Relaxed structures from a DFT study of an adlayer of (CH3)3CN on Mo/Si-terminated tetragonal MoSi2(110)

They can include metastable forms and reference structures, such as a clean host or a free molecule. Learned potentials proposed many of the starting structures, and made any amorphous part.

A slab (24 C, 54 H, 36 Mo, 6 N and 72 Si atoms), relaxed in rev-vdW-DF2 with the first 54 atoms held:
192
Lattice="13.6297 0 0 -6.8034 11.8102 0 0 0 25" pbc="T T F"
Si 3.422 0.648 6
Si 7.966 0.648 6
Si 12.509 0.648 6
Mo 1.138 1.968 6
Mo 5.681 1.968 6
Mo 10.224 1.968 6
Si -1.147 3.289 6
Si 3.396 3.289 6
Si 7.94 3.289 6
Si 1.154 4.585 6
Si 5.698 4.585 6
Si 10.241 4.585 6
Mo -1.13 5.905 6
Mo 3.413 5.905 6
Mo 7.956 5.905 6
Si -3.415 7.226 6
Si 1.129 7.226 6
Si 5.672 7.226 6
Si -1.113 8.521 6
Si 3.43 8.521 6
Si 7.973 8.521 6
Mo -3.398 9.842 6
Mo 1.145 9.842 6
Mo 5.689 9.842 6
Si -5.683 11.162 6
Si -1.139 11.162 6
Si 3.404 11.162 6
Mo 0 0 8.274
Mo 4.543 0 8.274
Mo 9.086 0 8.274
Si 2.259 1.321 8.274
Si 6.802 1.321 8.274
Si 11.345 1.321 8.274
Si 0.017 2.616 8.274
Si 4.56 2.616 8.274
Si 9.103 2.616 8.274
Mo -2.268 3.937 8.274
Mo 2.275 3.937 8.274
Mo 6.819 3.937 8.274
Si -0.009 5.257 8.274
Si 4.534 5.257 8.274
Si 9.077 5.257 8.274
Si -2.251 6.553 8.274
Si 2.292 6.553 8.274
Si 6.835 6.553 8.274
Mo -4.536 7.873 8.274
Mo 0.008 7.873 8.274
Mo 4.551 7.873 8.274
Si -2.277 9.194 8.274
Si 2.266 9.194 8.274
Si 6.809 9.194 8.274
Si -4.519 10.49 8.274
Si 0.024 10.49 8.274
Si 4.568 10.49 8.274
Si 7.975 0.65 10.529
Mo 5.672 1.952 10.541
Mo 10.223 1.966 10.514
Si 3.389 3.299 10.52
Si 1.164 4.587 10.529
Mo -1.14 5.888 10.541
Mo 3.412 5.903 10.514
Si -3.422 7.236 10.52
Si 7.983 8.524 10.529
Mo -3.4 9.839 10.514
Mo 5.679 9.825 10.541
Si 3.396 11.172 10.52
Si 3.419 0.632 10.556
Si 12.508 0.644 10.576
Mo 1.141 1.974 10.564
Si -1.161 3.282 10.552
Si 7.937 3.284 10.58
Si 5.697 4.581 10.576
Si 10.237 4.569 10.556
Mo 7.96 5.911 10.563
Si 1.126 7.22 10.58
Si 5.658 7.218 10.552
Si -1.115 8.517 10.576
Si 3.426 8.506 10.556
Mo 1.149 9.848 10.564
Si -5.685 11.157 10.58
Si -1.153 11.155 10.552
Mo 4.556 0.031 12.727
Mo 9.126 0.065 12.701
Si 4.524 2.682 12.747
Mo 6.807 3.912 12.723
Mo -2.255 3.967 12.727
Mo 2.315 4.002 12.7
Si -2.288 6.619 12.747
Mo -0.005 7.849 12.723
Mo -4.497 7.939 12.7
Mo 4.563 7.904 12.727
Si 4.531 10.555 12.747
Mo 6.815 11.786 12.723
Si 2.271 1.296 12.85
Si 6.882 1.325 12.778
Si 11.343 1.379 12.829
Si -0.002 2.633 12.82
Si 9.151 2.642 12.846
Si 9.089 5.232 12.85
Si 0.07 5.261 12.778
Si 4.532 5.316 12.829
Si 2.341 6.578 12.846
Si 6.817 6.569 12.82
Si 2.278 9.169 12.85
Si 6.889 9.198 12.778
Si -2.279 9.253 12.829
Si -4.47 10.515 12.846
Si 0.006 10.506 12.82
N 5.679 1.997 14.041
N -1.132 5.935 14.041
N 5.687 9.871 14.041
N 0.883 1.571 14.086
N 7.702 5.508 14.086
N 0.891 9.445 14.086
H 8.638 0.031 14.733
H 1.828 3.967 14.734
H 8.646 7.903 14.734
H 3.073 2.655 15.044
H -3.739 6.592 15.044
H 3.08 10.528 15.044
H 12.934 0.332 15.331
H -0.578 3.441 15.341
H 6.123 4.268 15.33
H 6.239 7.377 15.341
H -0.689 8.207 15.332
H -0.572 11.315 15.338
H 7.893 2.566 15.419
C 2.158 3.122 15.405
H 1.082 6.503 15.418
C 8.975 7.059 15.405
H -5.729 10.438 15.42
C 2.165 10.997 15.405
C 1.068 2.051 15.489
C 5.751 2.183 15.536
H 4.409 3.924 15.482
C 7.886 5.988 15.489
C -1.06 6.121 15.535
H -2.403 7.863 15.482
C 1.074 9.925 15.488
C 5.759 10.058 15.536
H 4.416 11.799 15.481
H 4.389 0.456 15.666
H -2.421 4.393 15.666
H 4.394 8.332 15.662
C 5.399 3.63 15.842
C -1.413 7.568 15.842
C 5.406 11.505 15.842
H 7.469 0.917 15.898
H 0.658 4.854 15.899
H 7.475 8.79 15.901
H 2.297 0.315 16.011
C 7.188 1.957 16
C -0.211 2.677 16.034
H 9.116 4.252 16.011
C 0.377 5.895 16
C 6.607 6.613 16.034
H 2.303 8.19 16.014
C 7.195 9.831 16.002
C -0.205 10.552 16.032
H -1.027 1.965 16.173
H 5.791 5.9 16.172
H -1.022 9.84 16.17
C 4.793 1.254 16.309
C -2.018 5.191 16.309
C 4.799 9.127 16.308
H 2.371 3.611 16.37
H 9.188 7.548 16.37
H 2.378 11.486 16.369
C 1.554 0.977 16.47
C 8.372 4.913 16.471
C 1.559 8.852 16.472
H 3.954 1.819 16.716
H -2.858 5.757 16.716
H 3.962 9.694 16.718
H 0.726 0.373 16.841
H 7.545 4.31 16.842
H 0.731 8.249 16.843
H 5.442 3.811 16.929
H -1.371 7.748 16.929
H 5.448 11.685 16.929
H -0.002 3.141 17.01
H 6.815 7.076 17.01
H 0.003 11.016 17.008
H 7.284 2.221 17.065
H 0.473 6.161 17.065
H 7.29 10.096 17.066
H 5.299 0.781 17.162
H -1.512 4.72 17.162
H 5.306 8.652 17.158
H 2.011 1.462 17.346
H 8.829 5.4 17.346
H 2.016 9.339 17.348

A slab (24 C, 54 H, 36 Mo, 6 N and 72 Si atoms), relaxed in rev-vdW-DF2 with the first 54 atoms held:
192
Lattice="13.6297 0 0 -6.8034 11.8102 0 0 0 25" pbc="T T F"
Si 3.422 0.648 6
Si 7.966 0.648 6
Si 12.509 0.648 6
Mo 1.138 1.968 6
Mo 5.681 1.968 6
Mo 10.224 1.968 6
Si -1.147 3.289 6
Si 3.396 3.289 6
Si 7.94 3.289 6
Si 1.154 4.585 6
Si 5.698 4.585 6
Si 10.241 4.585 6
Mo -1.13 5.905 6
Mo 3.413 5.905 6
Mo 7.956 5.905 6
Si -3.415 7.226 6
Si 1.129 7.226 6
Si 5.672 7.226 6
Si -1.113 8.521 6
Si 3.43 8.521 6
Si 7.973 8.521 6
Mo -3.398 9.842 6
Mo 1.145 9.842 6
Mo 5.689 9.842 6
Si -5.683 11.162 6
Si -1.139 11.162 6
Si 3.404 11.162 6
Mo 0 0 8.274
Mo 4.543 0 8.274
Mo 9.086 0 8.274
Si 2.259 1.321 8.274
Si 6.802 1.321 8.274
Si 11.345 1.321 8.274
Si 0.017 2.616 8.274
Si 4.56 2.616 8.274
Si 9.103 2.616 8.274
Mo -2.268 3.937 8.274
Mo 2.275 3.937 8.274
Mo 6.819 3.937 8.274
Si -0.009 5.257 8.274
Si 4.534 5.257 8.274
Si 9.077 5.257 8.274
Si -2.251 6.553 8.274
Si 2.292 6.553 8.274
Si 6.835 6.553 8.274
Mo -4.536 7.873 8.274
Mo 0.008 7.873 8.274
Mo 4.551 7.873 8.274
Si -2.277 9.194 8.274
Si 2.266 9.194 8.274
Si 6.809 9.194 8.274
Si -4.519 10.49 8.274
Si 0.024 10.49 8.274
Si 4.568 10.49 8.274
Si 3.431 0.636 10.534
Si 7.984 0.644 10.53
Mo 1.15 1.986 10.542
Mo 5.674 1.952 10.537
Mo 10.222 1.964 10.515
Si -1.165 3.292 10.532
Si 3.391 3.303 10.524
Si 1.168 4.586 10.525
Mo -1.142 5.89 10.537
Mo 3.416 5.911 10.512
Si -3.431 7.237 10.527
Si 3.433 8.505 10.546
Mo -3.399 9.839 10.518
Si -1.148 11.152 10.546
Si 3.411 11.178 10.542
Si 12.52 0.662 10.578
Si 7.937 3.283 10.579
Si 5.698 4.579 10.576
Si 10.232 4.571 10.551
Mo 7.956 5.914 10.568
Si 1.122 7.216 10.574
Si 5.663 7.216 10.56
Si -1.118 8.515 10.575
Si 7.982 8.533 10.553
Mo 1.152 9.846 10.566
Mo 5.689 9.839 10.573
Si -5.674 11.176 10.581
Mo 4.564 0.018 12.71
Mo 0.028 0.051 12.728
Mo 9.13 0.055 12.721
Si 4.503 2.664 12.749
Mo 2.263 3.918 12.706
Mo 6.803 3.895 12.724
Mo -2.261 3.969 12.717
Mo -0.013 7.837 12.717
Mo 4.515 7.813 12.733
Mo -4.504 7.933 12.718
Si 2.316 1.276 12.798
Si 6.901 1.315 12.757
Si 11.342 1.369 12.829
Si -0.048 2.648 12.771
Si 9.149 2.639 12.849
Si 0.049 5.234 12.757
Si 4.495 5.241 12.821
Si 9.07 5.223 12.842
Si 2.297 6.509 12.824
Si -2.297 6.624 12.75
Si -2.278 9.244 12.836
Si 2.27 9.155 12.815
Si 6.843 9.206 12.837
Si -4.476 10.504 12.842
Si 0.005 10.482 12.828
Si 4.573 10.528 12.809
Si 6.809 6.554 12.861
N 5.714 2.014 13.993
N -1.17 5.868 14.023
N 1.19 2.079 14.053
N 7.692 5.487 14.113
N 0.919 9.417 14.087
N 5.927 10.275 14.081
H 8.415 0.057 14.776
H 5.154 7.891 14.79
H 8.758 7.761 14.857
H 3.027 10.746 15.03
H -3.63 6.472 15.116
H 3.757 9.021 15.09
H 12.512 1.515 15.326
H 4.234 3.788 15.331
H 1.132 6.454 15.315
H -0.563 8.068 15.333
H 5.933 4.224 15.432
H 0.761 4.74 15.422
C 2.061 11.068 15.424
H -0.601 11.167 15.386
H -6.225 11.694 15.372
H 3.57 1.525 15.501
C 5.604 2.106 15.481
H -0.728 3.224 15.474
C 8.011 5.791 15.543
C -0.982 6.005 15.513
C 9.073 6.899 15.503
C 4.73 8.693 15.453
C 1.093 9.875 15.499
C 5.72 9.865 15.499
H 4.639 0.134 15.565
C 1.002 1.949 15.552
H 7.778 2.179 15.581
H 9.376 4.079 15.582
H -2.276 7.771 15.627
H 7.254 8.394 15.618
H 2.292 0.17 15.659
H -2.328 4.287 15.744
C -0.466 2.231 15.841
C 5.183 3.529 15.818
H 2.393 3.645 15.792
C 0.483 5.721 15.81
H 5.943 6.519 15.819
H 4.561 11.708 15.825
C 1.284 0.506 15.928
C 4.502 1.16 15.931
C -1.264 7.443 15.89
H 2.256 8.051 15.915
H -5.757 10 15.972
C 7.016 9.335 16.104
H -1.015 9.636 16.121
C -0.23 10.388 16.056
C 6.933 1.794 16.166
C 8.63 4.571 16.221
H 7.076 0.731 16.302
C 1.859 2.914 16.412
C -1.879 5.08 16.354
C 6.797 6.189 16.417
H 4.583 8.209 16.431
C 5.14 10.976 16.398
H 2.242 11.554 16.394
H 7.847 3.858 16.455
H 9.275 7.344 16.491
C 1.672 8.806 16.451
H -2.686 5.646 16.825
H -0.671 2.186 16.922
H 5.069 3.66 16.905
H 0.679 5.749 16.894
H 5.929 11.516 16.929
H 1.14 0.351 17.01
H 4.408 1.134 17.029
H 2.594 2.377 17.017
H 6.461 5.346 17.026
H -1.119 7.591 16.973
H 0.88 8.287 16.999
H 1.221 3.471 17.108
H 7.071 6.987 17.116
H -0.084 10.805 17.065
H 6.953 2.247 17.169
H -1.305 4.606 17.162
H 9.099 4.86 17.173
H 6.878 9.147 17.18
H 2.329 9.281 17.196
H 4.477 10.534 17.158

A slab (24 C, 54 H, 36 Mo, 6 N and 72 Si atoms), relaxed in rev-vdW-DF2 with the first 54 atoms held:
192
Lattice="13.6297 0 0 -6.8034 11.8102 0 0 0 25" pbc="T T F"
Si 3.422 0.648 6
Si 7.966 0.648 6
Si 12.509 0.648 6
Mo 1.138 1.968 6
Mo 5.681 1.968 6
Mo 10.224 1.968 6
Si -1.147 3.289 6
Si 3.396 3.289 6
Si 7.94 3.289 6
Si 1.154 4.585 6
Si 5.698 4.585 6
Si 10.241 4.585 6
Mo -1.13 5.905 6
Mo 3.413 5.905 6
Mo 7.956 5.905 6
Si -3.415 7.226 6
Si 1.129 7.226 6
Si 5.672 7.226 6
Si -1.113 8.521 6
Si 3.43 8.521 6
Si 7.973 8.521 6
Mo -3.398 9.842 6
Mo 1.145 9.842 6
Mo 5.689 9.842 6
Si -5.683 11.162 6
Si -1.139 11.162 6
Si 3.404 11.162 6
Mo 0 0 8.274
Mo 4.543 0 8.274
Mo 9.086 0 8.274
Si 2.259 1.321 8.274
Si 6.802 1.321 8.274
Si 11.345 1.321 8.274
Si 0.017 2.616 8.274
Si 4.56 2.616 8.274
Si 9.103 2.616 8.274
Mo -2.268 3.937 8.274
Mo 2.275 3.937 8.274
Mo 6.819 3.937 8.274
Si -0.009 5.257 8.274
Si 4.534 5.257 8.274
Si 9.077 5.257 8.274
Si -2.251 6.553 8.274
Si 2.292 6.553 8.274
Si 6.835 6.553 8.274
Mo -4.536 7.873 8.274
Mo 0.008 7.873 8.274
Mo 4.551 7.873 8.274
Si -2.277 9.194 8.274
Si 2.266 9.194 8.274
Si 6.809 9.194 8.274
Si -4.519 10.49 8.274
Si 0.024 10.49 8.274
Si 4.568 10.49 8.274
Si 3.424 0.629 10.545
Si 7.978 0.647 10.531
Mo 1.148 1.981 10.543
Mo 5.673 1.95 10.541
Mo 10.224 1.964 10.515
Si -1.162 3.284 10.544
Si 3.393 3.297 10.517
Si 1.163 4.586 10.525
Mo -1.14 5.888 10.543
Mo 3.414 5.905 10.522
Si -3.426 7.234 10.531
Si 3.428 8.504 10.545
Si 7.982 8.526 10.544
Mo -3.401 9.837 10.516
Mo 5.679 9.824 10.548
Si 3.405 11.175 10.528
Si 12.511 0.651 10.573
Si 7.939 3.28 10.583
Si 5.701 4.576 10.579
Si 10.237 4.568 10.556
Mo 7.958 5.907 10.57
Si 1.119 7.218 10.579
Si 5.663 7.214 10.556
Si -1.12 8.515 10.579
Mo 1.147 9.845 10.564
Si -5.681 11.162 10.575
Si -1.153 11.15 10.552
Mo 0.005 0.014 12.727
Mo 4.559 0.024 12.723
Mo 9.13 0.058 12.706
Mo 6.811 3.902 12.73
Mo -2.253 3.965 12.725
Mo 2.307 3.983 12.695
Mo -0.013 7.843 12.726
Mo 4.527 7.833 12.73
Mo -4.504 7.932 12.71
Si 2.289 1.284 12.806
Si 6.879 1.313 12.778
Si 11.346 1.375 12.839
Si -0.008 2.631 12.788
Si 9.157 2.636 12.849
Si 4.522 2.671 12.75
Si 0.067 5.248 12.78
Si 9.09 5.228 12.85
Si 4.529 5.27 12.826
Si 2.308 6.548 12.832
Si -2.286 6.609 12.767
Si 6.818 6.558 12.85
Si -2.286 9.248 12.841
Si 2.266 9.164 12.817
Si 6.848 9.216 12.803
Si -4.474 10.507 12.847
Si 0.004 10.499 12.828
Si 4.556 10.537 12.77
N 0.917 1.58 14.03
N 5.657 1.961 14.041
N 5.89 10.268 14.037
N 7.707 5.496 14.107
N -1.123 5.89 14.058
N 0.907 9.43 14.084
H 8.526 0.04 14.711
H 1.824 3.913 14.791
H 8.736 7.786 14.824
H 5.252 7.919 14.865
H 3.08 10.663 15.007
H 3.066 2.619 15.088
H -3.66 6.503 15.132
H 3.823 8.987 15.148
C 1.069 1.964 15.447
H 7.887 2.361 15.4
H -0.609 3.317 15.381
H 6.127 4.217 15.384
H 1.163 6.339 15.374
H -0.594 8.136 15.35
C 2.13 11.043 15.38
H -0.636 11.177 15.388
C 5.72 2.126 15.539
C 2.136 3.058 15.45
H 4.409 3.892 15.524
C 7.976 5.84 15.541
C 9.041 6.941 15.496
H -2.317 7.828 15.524
C 4.816 8.718 15.513
C 1.109 9.901 15.486
C 5.743 9.939 15.473
H 4.382 0.383 15.649
C -1.003 6.066 15.556
H 7.401 8.609 15.582
H 11.432 0.012 15.675
H 9.32 4.114 15.699
H -2.336 4.331 15.749
H 5.822 6.284 15.711
H -5.757 10.289 15.712
H 2.335 0.226 15.822
H 7.337 0.774 15.942
H 12.598 1.692 15.889
C 5.395 3.572 15.875
C -1.327 7.513 15.87
H 2.256 8.07 15.904
C 7.141 1.833 16.005
C -0.263 2.467 15.976
H 0.654 4.749 15.99
C 0.435 5.811 16.005
C 7.114 9.562 16.014
C -0.185 10.456 16.079
C 1.555 0.811 16.324
C 4.754 1.192 16.297
C 8.58 4.656 16.301
C 6.721 6.281 16.336
H -0.944 9.697 16.271
C 5.127 11.079 16.31
H 2.325 11.552 16.336
H 2.323 3.508 16.439
C -1.929 5.142 16.367
C 1.673 8.828 16.439
H 9.229 7.409 16.477
H 4.699 8.273 16.513
H 0.727 0.149 16.563
H 7.797 3.969 16.603
H 3.897 1.743 16.686
H -2.762 5.704 16.793
H 6.844 7.273 16.773
H 5.881 11.601 16.905
H -0.18 2.769 17.032
H 5.44 3.724 16.965
H 0.557 6.153 17.044
H -1.264 7.689 16.957
H 0.872 8.317 16.979
H 4.388 10.68 17.02
H 0.034 10.95 17.037
H 7.257 2.119 17.062
H 7.109 9.471 17.112
H 5.252 0.732 17.162
H -1.388 4.689 17.209
H 9.058 5.015 17.224
H 6.532 5.595 17.171
H 2.327 9.296 17.191
H 1.952 1.194 17.277

A slab (24 C, 54 H, 36 Mo, 6 N and 72 Si atoms), relaxed in rev-vdW-DF2 with the first 54 atoms held:
192
Lattice="13.6297 0 0 -6.8034 11.8102 0 0 0 25" pbc="T T F"
Si 3.422 0.648 6
Si 7.966 0.648 6
Si 12.509 0.648 6
Mo 1.138 1.968 6
Mo 5.681 1.968 6
Mo 10.224 1.968 6
Si -1.147 3.289 6
Si 3.396 3.289 6
Si 7.94 3.289 6
Si 1.154 4.585 6
Si 5.698 4.585 6
Si 10.241 4.585 6
Mo -1.13 5.905 6
Mo 3.413 5.905 6
Mo 7.956 5.905 6
Si -3.415 7.226 6
Si 1.129 7.226 6
Si 5.672 7.226 6
Si -1.113 8.521 6
Si 3.43 8.521 6
Si 7.973 8.521 6
Mo -3.398 9.842 6
Mo 1.145 9.842 6
Mo 5.689 9.842 6
Si -5.683 11.162 6
Si -1.139 11.162 6
Si 3.404 11.162 6
Mo 0 0 8.274
Mo 4.543 0 8.274
Mo 9.086 0 8.274
Si 2.259 1.321 8.274
Si 6.802 1.321 8.274
Si 11.345 1.321 8.274
Si 0.017 2.616 8.274
Si 4.56 2.616 8.274
Si 9.103 2.616 8.274
Mo -2.268 3.937 8.274
Mo 2.275 3.937 8.274
Mo 6.819 3.937 8.274
Si -0.009 5.257 8.274
Si 4.534 5.257 8.274
Si 9.077 5.257 8.274
Si -2.251 6.553 8.274
Si 2.292 6.553 8.274
Si 6.835 6.553 8.274
Mo -4.536 7.873 8.274
Mo 0.008 7.873 8.274
Mo 4.551 7.873 8.274
Si -2.277 9.194 8.274
Si 2.266 9.194 8.274
Si 6.809 9.194 8.274
Si -4.519 10.49 8.274
Si 0.024 10.49 8.274
Si 4.568 10.49 8.274
Si 3.432 0.636 10.525
Si 7.978 0.654 10.549
Mo 1.146 1.982 10.543
Mo 5.677 1.953 10.549
Mo 10.222 1.965 10.513
Si -1.162 3.29 10.533
Si 3.396 3.302 10.536
Si 1.169 4.583 10.533
Si 10.241 4.572 10.536
Mo -1.138 5.891 10.542
Mo 3.415 5.908 10.513
Mo 7.96 5.92 10.55
Si -3.425 7.238 10.525
Si 5.659 7.219 10.549
Si 3.429 8.505 10.545
Si 7.98 8.532 10.545
Mo -3.398 9.842 10.521
Si -1.146 11.152 10.545
Si 3.405 11.179 10.545
Si 12.515 0.658 10.579
Si 7.937 3.288 10.574
Si 5.7 4.586 10.574
Si 1.122 7.216 10.579
Si -1.115 8.513 10.579
Mo 1.15 9.849 10.57
Mo 5.684 9.835 10.57
Si -5.681 11.171 10.579
Mo 0.017 0.038 12.726
Mo 9.127 0.064 12.727
Mo 2.267 3.91 12.71
Mo 6.819 3.936 12.728
Mo -2.26 3.964 12.71
Mo -0.009 7.836 12.726
Mo 4.51 7.809 12.728
Mo -4.516 7.913 12.705
Mo -2.28 11.771 12.705
Si 2.299 1.257 12.765
Si 6.846 1.309 12.826
Si 11.338 1.369 12.829
Si -0.046 2.641 12.779
Si 9.14 2.637 12.823
Si 4.55 2.652 12.778
Si 0.053 5.232 12.779
Si 4.497 5.237 12.822
Si 9.087 5.222 12.779
Si 2.299 6.504 12.829
Si -2.292 6.617 12.764
Si 6.792 6.565 12.827
Si -2.29 9.209 12.835
Si 2.265 9.163 12.816
Si 6.84 9.201 12.829
Si -4.505 10.475 12.836
Si -0.006 10.483 12.828
Si 4.568 10.521 12.816
N 1.162 1.986 14.055
N 5.889 2.317 14.059
N 7.746 5.554 14.059
N -1.155 5.889 14.055
N 0.919 9.455 14.095
N 5.914 10.228 14.095
H 8.468 0.084 14.776
H 5.166 7.792 14.779
H 4.766 0.168 14.983
H 8.864 7.708 14.973
H 3.538 1.462 15.123
H -3.532 6.418 15.117
H 3.759 8.925 15.062
H 3.072 10.761 15.062
H 12.471 1.438 15.305
H 4.007 3.725 15.322
H 9.633 4.154 15.322
H 1.165 6.442 15.306
H -0.551 8.115 15.38
C 4.73 8.596 15.435
C 2.101 11.091 15.434
H -6.247 11.574 15.381
C 5.523 2.177 15.497
H -0.743 3.14 15.495
H 0.752 4.74 15.497
C 8.114 5.699 15.496
C 9.174 6.804 15.549
C 5.72 9.767 15.504
C 1.111 9.92 15.503
C 4.46 1.076 15.556
C 0.966 1.839 15.551
C -0.959 6.039 15.551
H 7.236 8.266 15.557
H -0.403 11.421 15.551
H 2.268 0.076 15.661
H 8.022 3.58 15.695
H 5.621 4.297 15.69
H -2.262 7.801 15.659
C -0.5 2.133 15.84
H 2.209 3.628 15.826
H -2.198 4.248 15.832
C 0.507 5.747 15.841
C 1.256 0.399 15.93
H 7.593 1.525 15.933
C 4.904 3.507 15.912
C 8.737 4.372 15.914
H 6.047 6.355 15.937
C -1.25 7.48 15.928
H 2.224 8.066 15.916
H 4.609 11.623 15.91
H -1.052 9.836 15.961
H 7.881 9.853 15.969
C 7.014 9.196 16.078
C -0.185 10.491 16.073
C 1.826 2.787 16.412
C -1.819 5.093 16.414
H 4.569 8.105 16.408
H 2.261 11.583 16.406
C 6.694 1.867 16.459
C 6.945 6.009 16.46
C 1.667 8.839 16.454
C 5.163 10.85 16.451
H 4.251 0.727 16.581
H 9.384 7.159 16.572
H -0.711 2.067 16.919
H 2.679 2.271 16.863
H -2.674 5.609 16.859
H 0.718 5.815 16.92
H 1.12 0.25 17.013
H 6.966 2.753 17.043
H 4.651 3.529 16.984
H 8.993 4.354 16.985
H 6.671 5.123 17.042
H -1.116 7.629 17.012
H 0.867 8.344 17.012
H 5.962 11.345 17.01
H 6.876 8.969 17.147
H -0.05 10.718 17.143
H 6.403 1.094 17.18
H 1.226 3.2 17.236
H -1.22 4.687 17.242
H 7.239 6.779 17.184
H 2.344 9.298 17.191
H 4.484 10.393 17.187

A slab (36 Mo and 72 Si atoms), relaxed in rev-vdW-DF2 with the first 54 atoms held:
108
Lattice="13.6297 0 0 -6.8034 11.8102 0 0 0 25" pbc="T T F"
Si 3.422 0.648 6
Si 7.966 0.648 6
Si 12.509 0.648 6
Mo 1.138 1.968 6
Mo 5.681 1.968 6
Mo 10.224 1.968 6
Si -1.147 3.289 6
Si 3.396 3.289 6
Si 7.94 3.289 6
Si 1.154 4.585 6
Si 5.698 4.585 6
Si 10.241 4.585 6
Mo -1.13 5.905 6
Mo 3.413 5.905 6
Mo 7.956 5.905 6
Si -3.415 7.226 6
Si 1.129 7.226 6
Si 5.672 7.226 6
Si -1.113 8.521 6
Si 3.43 8.521 6
Si 7.973 8.521 6
Mo -3.398 9.842 6
Mo 1.145 9.842 6
Mo 5.689 9.842 6
Si -5.683 11.162 6
Si -1.139 11.162 6
Si 3.404 11.162 6
Mo 0 0 8.274
Mo 4.543 0 8.274
Mo 9.086 0 8.274
Si 2.259 1.321 8.274
Si 6.802 1.321 8.274
Si 11.345 1.321 8.274
Si 0.017 2.616 8.274
Si 4.56 2.616 8.274
Si 9.103 2.616 8.274
Mo -2.268 3.937 8.274
Mo 2.275 3.937 8.274
Mo 6.819 3.937 8.274
Si -0.009 5.257 8.274
Si 4.534 5.257 8.274
Si 9.077 5.257 8.274
Si -2.251 6.553 8.274
Si 2.292 6.553 8.274
Si 6.835 6.553 8.274
Mo -4.536 7.873 8.274
Mo 0.008 7.873 8.274
Mo 4.551 7.873 8.274
Si -2.277 9.194 8.274
Si 2.266 9.194 8.274
Si 6.809 9.194 8.274
Si -4.519 10.49 8.274
Si 0.024 10.49 8.274
Si 4.568 10.49 8.274
Mo 1.137 1.968 10.52
Mo 5.681 1.968 10.519
Mo 10.224 1.968 10.519
Mo -1.13 5.905 10.519
Mo 3.413 5.905 10.519
Mo 7.956 5.905 10.519
Mo -3.398 9.841 10.519
Mo 1.145 9.842 10.519
Mo 5.689 9.842 10.519
Si 3.422 0.648 10.57
Si 7.965 0.647 10.57
Si 12.509 0.648 10.57
Si -1.147 3.288 10.57
Si 3.396 3.288 10.57
Si 7.94 3.289 10.57
Si 1.155 4.584 10.57
Si 5.698 4.585 10.57
Si 10.241 4.584 10.57
Si -3.415 7.225 10.57
Si 1.129 7.225 10.57
Si 5.672 7.225 10.57
Si -1.113 8.521 10.57
Si 3.43 8.521 10.57
Si 7.973 8.521 10.57
Si -5.682 11.162 10.57
Si -1.14 11.162 10.57
Si 3.404 11.162 10.57
Mo 0 0 12.718
Mo 4.543 -0.001 12.717
Mo 9.086 -0.001 12.717
Mo -2.268 3.936 12.717
Mo 2.275 3.935 12.718
Mo 6.819 3.936 12.717
Mo -4.535 7.872 12.717
Mo 0.008 7.873 12.717
Mo 4.551 7.873 12.717
Si 2.238 1.331 12.827
Si 6.782 1.331 12.827
Si 11.325 1.331 12.827
Si 0.036 2.604 12.827
Si 4.58 2.604 12.827
Si 9.122 2.604 12.827
Si -0.029 5.268 12.827
Si 4.514 5.268 12.828
Si 9.058 5.267 12.827
Si -2.231 6.541 12.827
Si 2.312 6.541 12.828
Si 6.855 6.541 12.827
Si -2.296 9.204 12.827
Si 2.246 9.205 12.827
Si 6.79 9.204 12.828
Si -4.499 10.477 12.827
Si 0.043 10.478 12.826
Si 4.587 10.478 12.828
